Relaxed crystal structures

Ge4Se3S (Pmn21), relaxed in r2SCAN+rVV10:
{"group": "Pmn2_1", "cell": {"a": 11.153, "b": 5.648, "c": 5.661}, "sites": [["Ge", "2a", 0, 0.2099, 0], ["Ge", "2a", 0, 0.7742, 0.5224], ["Ge", "4b", 0.2473, 0.7292, 0.0033], ["Se", "2a", 0, 0.233, 0.4611], ["Se", "4b", 0.2499, 0.2613, 0.9591], ["S", "2a", 0, 0.779, 0.9548]]}

Sn4Se3S (Pmn21), relaxed in r2SCAN+rVV10:
{"group": "Pmn2_1", "cell": {"a": 11.915, "b": 6.053, "c": 6.002}, "sites": [["Sn", "2a", 0, 0.2344, 0], ["Sn", "2a", 0, 0.7691, 0.5181], ["Sn", "4b", 0.2455, 0.7634, -0.0009], ["Se", "2a", 0, 0.2333, 0.4753], ["Se", "4b", 0.2505, 0.2335, 0.978], ["S", "2a", 0, 0.7964, 0.9677]]}

Sn4Te3S (Pmn21), relaxed in r2SCAN+rVV10:
{"group": "Pmn2_1", "cell": {"a": 12.447, "b": 6.301, "c": 6.302}, "sites": [["Sn", "2a", 0, 0.2055, 0], ["Sn", "2a", 0, 0.7637, 0.5494], ["Sn", "4b", 0.2408, 0.752, 0.0029], ["Te", "2a", 0, 0.2497, 0.4926], ["Te", "4b", 0.2502, 0.251, 0.9922], ["S", "2a", 0, 0.785, 0.9711]]}

Ge4Te3S (Pmn21), relaxed in r2SCAN+rVV10:
{"group": "Pmn2_1", "cell": {"a": 11.683, "b": 5.935, "c": 5.952}, "sites": [["Ge", "2a", 0, 0.1884, 0], ["Ge", "2a", 0, 0.7747, 0.5564], ["Ge", "4b", 0.2457, 0.7403, 0.012], ["Te", "2a", 0, 0.2446, 0.4746], ["Te", "4b", 0.25, 0.2515, 0.9758], ["S", "2a", 0, 0.7842, 0.962]]}

Si4Se3S (Pmn21), relaxed in r2SCAN+rVV10:
{"group": "Pmn2_1", "cell": {"a": 10.905, "b": 5.498, "c": 5.463}, "sites": [["Si", "2a", 0, 0.2056, 0], ["Si", "2a", 0, 0.7828, 0.5283], ["Si", "4b", 0.2504, 0.7276, 0.0076], ["Se", "2a", 0, 0.2334, 0.4644], ["Se", "4b", 0.2497, 0.2616, 0.9621], ["S", "2a", 0, 0.7892, 0.953]]}

Sn4Se3S (Pm), relaxed in r2SCAN+rVV10:
{"group": "Pm", "cell": {"a": 4.56, "b": 4.085, "c": 11.445, "beta": 90.16}, "sites": [["Sn", "1a", 0, 0, 0], ["Sn", "1a", 0.2409, 0, 0.5021], ["Sn", "1b", 0.4666, 0.5, 0.2591], ["Sn", "1b", 0.7456, 0.5, 0.7707], ["Se", "1a", 0.3439, 0, 0.7415], ["Se", "1a", 0.8722, 0, 0.236], ["Se", "1b", 0.8397, 0.5, 0.533], ["S", "1b", 0.3679, 0.5, 0.0333]]}
